Relaxed structures from a DFT study of CH3C(CH3)NCCH2 adsorbed on Si-terminated CoSi2(111)

They can include metastable forms and reference structures, such as a clean host or a free molecule. Learned potentials proposed many of the starting structures, and made any amorphous part.

A slab (C5Co36H8NSi72), relaxed in rev-vdW-DF2 with the first 54 atoms held:
122
Lattice="11.3475 0 0 -5.6737 9.8272 0 0 0 27.5" pbc="T T F"
Si 0 2.184 6
Si 3.783 2.184 6
Si 7.565 2.184 6
Si -1.891 5.46 6
Si 1.891 5.46 6
Si 5.674 5.46 6
Si -3.782 8.735 6
Si 0 8.735 6
Si 3.783 8.735 6
Co 1.891 1.092 6.772
Co 5.674 1.092 6.772
Co 9.456 1.092 6.772
Co 0 4.368 6.772
Co 3.783 4.368 6.772
Co 7.565 4.368 6.772
Co -1.891 7.643 6.772
Co 1.891 7.643 6.772
Co 5.674 7.643 6.772
Si 0 0 7.544
Si 3.783 0 7.544
Si 7.565 0 7.544
Si -1.891 3.276 7.544
Si 1.891 3.276 7.544
Si 5.674 3.276 7.544
Si -3.783 6.552 7.544
Si 0 6.552 7.544
Si 3.783 6.552 7.544
Si 1.891 1.092 9.088
Si 5.674 1.092 9.088
Si 9.456 1.092 9.088
Si 0 4.368 9.088
Si 3.783 4.368 9.088
Si 7.565 4.368 9.088
Si -1.891 7.643 9.088
Si 1.891 7.643 9.088
Si 5.674 7.643 9.088
Co 0 0 9.861
Co 3.783 0 9.861
Co 7.565 0 9.861
Co -1.891 3.276 9.861
Co 1.891 3.276 9.861
Co 5.674 3.276 9.861
Co -3.783 6.552 9.861
Co 0 6.552 9.861
Co 3.783 6.552 9.861
Si 0 2.184 10.633
Si 3.783 2.184 10.633
Si 7.565 2.184 10.633
Si -1.891 5.46 10.633
Si 1.891 5.46 10.633
Si 5.674 5.46 10.633
Si -3.782 8.735 10.633
Si 0 8.735 10.633
Si 3.783 8.735 10.633
Si -1.87 3.244 12.191
Si 1.921 3.259 12.193
Si 5.708 3.259 12.197
Si -3.76 6.526 12.176
Si 0.031 6.535 12.176
Si 3.816 6.535 12.198
Si -5.654 9.805 12.187
Si -1.859 9.813 12.181
Si 1.935 9.818 12.198
Co 0.019 2.16 12.927
Co -1.875 5.418 12.925
Co -3.776 8.717 12.929
Co 0.049 8.734 12.94
Co 3.813 2.171 12.951
Co 7.587 2.172 12.961
Co 1.922 5.447 12.95
Co 5.703 5.444 12.955
Co 3.814 8.715 12.955
Si -1.866 7.625 13.587
Si 1.911 1.072 13.68
Si 5.693 1.077 13.737
Si 9.472 1.076 13.724
Si 0.017 4.352 13.675
Si 3.809 4.36 13.72
Si 7.588 4.36 13.744
Si 1.913 7.632 13.724
Si 5.699 7.627 13.736
Si 0.016 2.162 15.236
Si -1.855 5.452 15.247
Si -3.762 8.725 15.241
Si 3.811 2.198 15.268
Si 7.577 2.2 15.284
Si 1.932 5.445 15.274
Si 5.692 5.447 15.265
Si 0.039 8.716 15.282
Si 3.827 8.706 15.275
Co -1.849 7.649 15.84
Co 1.909 1.091 15.963
Co 9.469 1.076 16.034
Co 0.033 4.34 15.954
Co 3.818 4.365 16.035
Co 1.914 7.627 16.035
Co 5.681 1.081 16.059
Co 7.598 4.42 16.073
Co 5.747 7.618 16.062
Si 0.027 0 16.684
Si -1.863 3.272 16.668
Si 1.897 3.26 16.663
Si 5.71 3.272 16.711
Si 0.015 6.512 16.749
Si 3.81 6.566 16.701
Si -1.906 9.813 16.685
Si 1.904 9.817 16.692
Si -3.7 6.604 16.904
C -2.207 7.474 17.807
N -2.293 8.859 18.266
C -1.039 6.707 18.398
H -1.3 5.7 18.758
H -0.515 7.259 19.193
H 2.175 1.359 19.307
H 3.943 1.381 19.289
C -2.623 9.256 19.462
C 3.073 0.889 19.755
H -3.37 7.331 20.056
C -3.063 8.286 20.503
H 3.068 1.082 20.834
H -3.892 8.715 21.084
H -2.24 8.09 21.212

A slab (C5Co36H8NSi72), relaxed in rev-vdW-DF2 with the first 54 atoms held:
122
Lattice="11.3475 0 0 -5.6737 9.8272 0 0 0 27.5" pbc="T T F"
Si 0 2.184 6
Si 3.783 2.184 6
Si 7.565 2.184 6
Si -1.891 5.46 6
Si 1.891 5.46 6
Si 5.674 5.46 6
Si -3.782 8.735 6
Si 0 8.735 6
Si 3.783 8.735 6
Co 1.891 1.092 6.772
Co 5.674 1.092 6.772
Co 9.456 1.092 6.772
Co 0 4.368 6.772
Co 3.783 4.368 6.772
Co 7.565 4.368 6.772
Co -1.891 7.643 6.772
Co 1.891 7.643 6.772
Co 5.674 7.643 6.772
Si 0 0 7.544
Si 3.783 0 7.544
Si 7.565 0 7.544
Si -1.891 3.276 7.544
Si 1.891 3.276 7.544
Si 5.674 3.276 7.544
Si -3.783 6.552 7.544
Si 0 6.552 7.544
Si 3.783 6.552 7.544
Si 1.891 1.092 9.088
Si 5.674 1.092 9.088
Si 9.456 1.092 9.088
Si 0 4.368 9.088
Si 3.783 4.368 9.088
Si 7.565 4.368 9.088
Si -1.891 7.643 9.088
Si 1.891 7.643 9.088
Si 5.674 7.643 9.088
Co 0 0 9.861
Co 3.783 0 9.861
Co 7.565 0 9.861
Co -1.891 3.276 9.861
Co 1.891 3.276 9.861
Co 5.674 3.276 9.861
Co -3.783 6.552 9.861
Co 0 6.552 9.861
Co 3.783 6.552 9.861
Si 0 2.184 10.633
Si 3.783 2.184 10.633
Si 7.565 2.184 10.633
Si -1.891 5.46 10.633
Si 1.891 5.46 10.633
Si 5.674 5.46 10.633
Si -3.782 8.735 10.633
Si 0 8.735 10.633
Si 3.783 8.735 10.633
Si -1.865 3.253 12.187
Si 1.922 3.261 12.191
Si 5.681 3.263 12.194
Si -3.763 6.54 12.193
Si 0.036 6.542 12.19
Si 3.812 6.534 12.186
Si -5.642 9.808 12.187
Si -1.877 9.82 12.198
Si 1.932 9.796 12.19
Co 0.031 2.165 12.933
Co 7.576 2.158 12.917
Co -1.858 5.444 12.916
Co 1.924 5.448 12.936
Co 5.687 5.449 12.949
Co 0.025 8.73 12.928
Co 3.791 2.175 12.965
Co -3.766 8.722 12.956
Co 3.828 8.703 12.964
Si 5.681 1.083 13.718
Si 9.476 1.074 13.667
Si 0.028 4.353 13.697
Si 7.583 4.353 13.67
Si -1.871 7.634 13.699
Si 1.911 7.636 13.705
Si 1.899 1.076 13.755
Si 3.796 4.364 13.751
Si 5.703 7.624 13.766
Si 0.017 2.192 15.244
Si 7.562 2.166 15.227
Si -1.827 5.432 15.209
Si 1.888 5.454 15.239
Si 0.019 8.739 15.241
Si 3.758 2.205 15.291
Si 5.678 5.435 15.254
Si -3.754 8.73 15.27
Si 3.84 8.695 15.271
Co 9.459 1.087 15.935
Co 5.652 1.101 16.028
Co 7.592 4.346 15.951
Co 0.028 4.358 16.014
Co -1.857 7.638 15.999
Co 1.907 7.648 15.999
Co 1.868 1.068 16.093
Co 3.789 4.423 16.087
Co 5.767 7.589 16.151
Si 7.553 0.011 16.642
Si 9.461 3.263 16.647
Si -3.657 6.48 16.596
Si 1.901 3.273 16.732
Si 5.694 3.285 16.686
Si 0.017 6.552 16.688
Si -1.888 9.813 16.713
Si 11.281 0.044 16.782
Si 3.673 6.588 16.89
C 4.925 7.599 17.936
C 6.219 6.991 18.176
H 6.176 5.917 18.408
N 4.867 8.984 18.358
H 6.906 7.562 18.816
H -0.474 1.523 19.297
H 9.099 1.554 19.282
C 4.238 9.424 19.405
C 9.979 1.049 19.725
H 3.328 7.522 19.859
C 3.415 8.533 20.272
H 2.41 8.968 20.388
H 9.95 1.21 20.812
H 3.859 8.481 21.28

A slab (C5Co36H8NSi72), relaxed in rev-vdW-DF2 with the first 54 atoms held:
122
Lattice="11.3475 0 0 -5.6737 9.8272 0 0 0 27.5" pbc="T T F"
Si 0 2.184 6
Si 3.783 2.184 6
Si 7.565 2.184 6
Si -1.891 5.46 6
Si 1.891 5.46 6
Si 5.674 5.46 6
Si -3.782 8.735 6
Si 0 8.735 6
Si 3.783 8.735 6
Co 1.891 1.092 6.772
Co 5.674 1.092 6.772
Co 9.456 1.092 6.772
Co 0 4.368 6.772
Co 3.783 4.368 6.772
Co 7.565 4.368 6.772
Co -1.891 7.643 6.772
Co 1.891 7.643 6.772
Co 5.674 7.643 6.772
Si 0 0 7.544
Si 3.783 0 7.544
Si 7.565 0 7.544
Si -1.891 3.276 7.544
Si 1.891 3.276 7.544
Si 5.674 3.276 7.544
Si -3.783 6.552 7.544
Si 0 6.552 7.544
Si 3.783 6.552 7.544
Si 1.891 1.092 9.088
Si 5.674 1.092 9.088
Si 9.456 1.092 9.088
Si 0 4.368 9.088
Si 3.783 4.368 9.088
Si 7.565 4.368 9.088
Si -1.891 7.643 9.088
Si 1.891 7.643 9.088
Si 5.674 7.643 9.088
Co 0 0 9.861
Co 3.783 0 9.861
Co 7.565 0 9.861
Co -1.891 3.276 9.861
Co 1.891 3.276 9.861
Co 5.674 3.276 9.861
Co -3.783 6.552 9.861
Co 0 6.552 9.861
Co 3.783 6.552 9.861
Si 0 2.184 10.633
Si 3.783 2.184 10.633
Si 7.565 2.184 10.633
Si -1.891 5.46 10.633
Si 1.891 5.46 10.633
Si 5.674 5.46 10.633
Si -3.782 8.735 10.633
Si 0 8.735 10.633
Si 3.783 8.735 10.633
Si -1.862 3.257 12.192
Si 1.916 3.257 12.191
Si 5.705 3.265 12.191
Si -3.758 6.535 12.19
Si 0.029 6.535 12.188
Si 3.81 6.549 12.195
Si -5.651 9.816 12.184
Si -1.868 9.818 12.188
Si 1.921 9.82 12.184
Co 0.026 2.171 12.947
Co 3.812 2.177 12.931
Co 7.588 2.177 12.944
Co -1.867 5.448 12.936
Co 1.917 5.441 12.937
Co 5.698 5.449 12.941
Co -3.764 8.719 12.935
Co 0.024 8.724 12.936
Co 3.807 8.738 12.967
Si 1.911 1.078 13.694
Si 5.698 1.08 13.704
Si 9.477 1.095 13.732
Si 0.019 4.355 13.717
Si 3.805 4.36 13.714
Si 7.584 4.361 13.719
Si -1.875 7.63 13.7
Si 1.91 7.635 13.686
Si 5.691 7.636 13.709
Si 3.805 2.172 15.238
Si 1.909 5.437 15.249
Si -1.873 5.458 15.24
Si -3.745 8.714 15.242
Si -0.01 8.709 15.243
Si 0.019 2.153 15.272
Si 7.579 2.18 15.255
Si 5.693 5.458 15.256
Si 3.808 8.763 15.286
Co 1.921 1.075 15.983
Co 5.689 1.077 16.008
Co 0.023 4.346 16.027
Co 3.804 4.352 16.023
Co 7.573 4.353 16.033
Co -1.878 7.623 16.014
Co 1.907 7.632 15.972
Co 5.686 7.653 16.011
Co 9.46 1.131 16.11
Si 1.918 3.258 16.681
Si 5.676 3.261 16.695
Si -1.88 3.362 16.687
Si -3.78 6.545 16.689
Si 0.02 6.54 16.675
Si 3.79 6.539 16.653
Si -1.881 9.821 16.674
Si 1.845 9.779 16.666
Si -5.588 9.79 16.785
C 9.478 0.744 17.938
N 8.269 0.189 18.371
C 10.749 0.506 18.598
H 0.011 1.407 18.761
H 5.678 0.032 19.107
H 0.743 8.264 19.176
H 5.115 9.633 19.444
C 7.756 0.063 19.582
C 0.746 9.254 19.672
H 9.204 1.343 20.547
H 0.409 9.15 20.71
C 8.409 0.631 20.795
H 7.649 1.132 21.414
H 3.17 9.658 21.42

A slab (C5Co36H8NSi72), relaxed in rev-vdW-DF2 with the first 54 atoms held:
122
Lattice="11.3475 0 0 -5.6737 9.8272 0 0 0 27.5" pbc="T T F"
Si 0 2.184 6
Si 3.783 2.184 6
Si 7.565 2.184 6
Si -1.891 5.46 6
Si 1.891 5.46 6
Si 5.674 5.46 6
Si -3.782 8.735 6
Si 0 8.735 6
Si 3.783 8.735 6
Co 1.891 1.092 6.772
Co 5.674 1.092 6.772
Co 9.456 1.092 6.772
Co 0 4.368 6.772
Co 3.783 4.368 6.772
Co 7.565 4.368 6.772
Co -1.891 7.643 6.772
Co 1.891 7.643 6.772
Co 5.674 7.643 6.772
Si 0 0 7.544
Si 3.783 0 7.544
Si 7.565 0 7.544
Si -1.891 3.276 7.544
Si 1.891 3.276 7.544
Si 5.674 3.276 7.544
Si -3.783 6.552 7.544
Si 0 6.552 7.544
Si 3.783 6.552 7.544
Si 1.891 1.092 9.088
Si 5.674 1.092 9.088
Si 9.456 1.092 9.088
Si 0 4.368 9.088
Si 3.783 4.368 9.088
Si 7.565 4.368 9.088
Si -1.891 7.643 9.088
Si 1.891 7.643 9.088
Si 5.674 7.643 9.088
Co 0 0 9.861
Co 3.783 0 9.861
Co 7.565 0 9.861
Co -1.891 3.276 9.861
Co 1.891 3.276 9.861
Co 5.674 3.276 9.861
Co -3.783 6.552 9.861
Co 0 6.552 9.861
Co 3.783 6.552 9.861
Si 0 2.184 10.633
Si 3.783 2.184 10.633
Si 7.565 2.184 10.633
Si -1.891 5.46 10.633
Si 1.891 5.46 10.633
Si 5.674 5.46 10.633
Si -3.782 8.735 10.633
Si 0 8.735 10.633
Si 3.783 8.735 10.633
Si -1.844 3.264 12.195
Si 1.913 3.26 12.191
Si 5.704 3.251 12.185
Si -3.748 6.539 12.192
Si 0.023 6.532 12.184
Si 3.802 6.542 12.189
Si -5.638 9.819 12.198
Si -1.873 9.806 12.185
Si 1.901 9.794 12.19
Co 3.8 2.164 12.932
Co 7.606 2.158 12.918
Co 1.907 5.449 12.934
Co 5.693 5.443 12.918
Co 3.805 8.729 12.929
Co 0.041 2.175 12.965
Co -1.855 5.448 12.952
Co -3.754 8.723 12.957
Co -0.002 8.703 12.962
Si 5.694 1.074 13.668
Si 9.49 1.082 13.72
Si 0.028 4.364 13.75
Si 3.793 4.354 13.697
Si 7.587 4.352 13.672
Si 1.908 7.635 13.705
Si 5.691 7.633 13.699
Si 1.924 1.075 13.757
Si -1.884 7.624 13.766
Si 3.8 2.189 15.243
Si 7.607 2.165 15.228
Si 5.644 5.429 15.212
Si 1.93 5.452 15.235
Si 3.799 8.738 15.242
Si 0.06 2.201 15.291
Si -1.86 5.438 15.259
Si -3.779 8.728 15.268
Si -0.024 8.695 15.269
Co 5.706 1.087 15.937
Co 9.512 1.099 16.03
Co 7.568 4.345 15.954
Co 3.785 4.355 16.011
Co 1.905 7.647 16
Co 5.67 7.634 15.999
Co 1.947 1.063 16.097
Co 0.026 4.418 16.084
Co -1.957 7.591 16.149
Si 7.601 0.009 16.638
Si 5.69 3.26 16.646
Si 7.467 6.476 16.6
Si -1.889 3.283 16.685
Si 1.906 3.269 16.733
Si 3.785 6.549 16.688
Si -5.657 9.809 16.718
Si 3.879 0.045 16.784
Si 0.131 6.584 16.881
C -1.116 7.596 17.933
C -2.416 6.996 18.174
H -2.376 5.923 18.413
N -1.048 8.978 18.359
H -3.096 7.572 18.817
H 4.334 1.523 19.29
H 6.11 1.534 19.303
C -0.4 9.412 19.397
C 5.217 1.036 19.726
H 0.489 7.497 19.849
C 0.438 8.517 20.245
H 1.458 8.933 20.309
H 5.233 1.187 20.814
H 0.039 8.495 21.273

A slab (C5Co36H8NSi72), relaxed in rev-vdW-DF2 with the first 54 atoms held:
122
Lattice="11.3475 0 0 -5.6737 9.8272 0 0 0 27.5" pbc="T T F"
Si 0 2.184 6
Si 3.783 2.184 6
Si 7.565 2.184 6
Si -1.891 5.46 6
Si 1.891 5.46 6
Si 5.674 5.46 6
Si -3.782 8.735 6
Si 0 8.735 6
Si 3.783 8.735 6
Co 1.891 1.092 6.772
Co 5.674 1.092 6.772
Co 9.456 1.092 6.772
Co 0 4.368 6.772
Co 3.783 4.368 6.772
Co 7.565 4.368 6.772
Co -1.891 7.643 6.772
Co 1.891 7.643 6.772
Co 5.674 7.643 6.772
Si 0 0 7.544
Si 3.783 0 7.544
Si 7.565 0 7.544
Si -1.891 3.276 7.544
Si 1.891 3.276 7.544
Si 5.674 3.276 7.544
Si -3.783 6.552 7.544
Si 0 6.552 7.544
Si 3.783 6.552 7.544
Si 1.891 1.092 9.088
Si 5.674 1.092 9.088
Si 9.456 1.092 9.088
Si 0 4.368 9.088
Si 3.783 4.368 9.088
Si 7.565 4.368 9.088
Si -1.891 7.643 9.088
Si 1.891 7.643 9.088
Si 5.674 7.643 9.088
Co 0 0 9.861
Co 3.783 0 9.861
Co 7.565 0 9.861
Co -1.891 3.276 9.861
Co 1.891 3.276 9.861
Co 5.674 3.276 9.861
Co -3.783 6.552 9.861
Co 0 6.552 9.861
Co 3.783 6.552 9.861
Si 0 2.184 10.633
Si 3.783 2.184 10.633
Si 7.565 2.184 10.633
Si -1.891 5.46 10.633
Si 1.891 5.46 10.633
Si 5.674 5.46 10.633
Si -3.782 8.735 10.633
Si 0 8.735 10.633
Si 3.783 8.735 10.633
Si 7.595 -0.001 12.196
Si -1.877 3.264 12.185
Si 1.918 3.266 12.182
Si 5.711 3.26 12.182
Si -3.753 6.532 12.195
Si 0.008 6.536 12.189
Si 3.841 6.534 12.19
Si -5.643 9.813 12.188
Si -1.866 9.811 12.188
Co 0.025 2.174 12.938
Co 3.804 2.169 12.938
Co 1.919 5.467 12.905
Co -3.759 8.724 12.941
Co 0.02 8.72 12.927
Co 3.818 8.718 12.934
Co 7.588 2.183 12.985
Co -1.881 5.44 12.961
Co 5.725 5.434 12.973
Si 3.801 4.361 13.643
Si 1.906 1.078 13.694
Si 5.69 1.082 13.687
Si 9.48 1.083 13.686
Si 0.024 4.362 13.656
Si -1.873 7.628 13.712
Si 1.912 7.647 13.684
Si 5.7 7.625 13.716
Si 7.597 4.348 13.799
Si 3.776 2.167 15.247
Si 1.91 5.494 15.201
Si 0.01 8.731 15.235
Si 3.816 8.724 15.245
Si 0.019 2.185 15.258
Si 7.587 2.215 15.334
Si -1.894 5.421 15.297
Si 5.737 5.403 15.305
Si -3.761 8.715 15.251
Co 0.052 4.392 15.921
Co 3.764 4.382 15.901
Co 1.9 1.073 16.001
Co 5.674 1.085 15.971
Co 9.478 1.082 15.967
Co -1.874 7.626 16.017
Co 5.7 7.606 16.023
Co 1.912 7.663 15.991
Co 7.624 4.344 16.24
Si 7.568 0.009 16.642
Si 1.907 3.281 16.607
Si 0.037 6.568 16.63
Si 3.774 6.551 16.636
Si 5.684 9.8 16.641
Si 5.559 3.239 16.711
Si -3.757 6.576 16.72
Si -1.88 9.815 16.668
Si -1.74 3.261 16.805
C 7.366 3.855 18.221
C 5.907 3.777 18.512
H 5.449 4.774 18.615
C -1.726 3.333 18.796
H -1.493 5.512 18.866
N 8.209 3.381 19.048
H -0.041 2 19.133
H 9.716 1.185 19.162
H 0.008 4.596 19.196
C -1.081 4.61 19.345
C -1.094 2.101 19.44
H 5.642 3.124 19.355
H -1.293 4.674 20.425
H -1.123 2.205 20.537
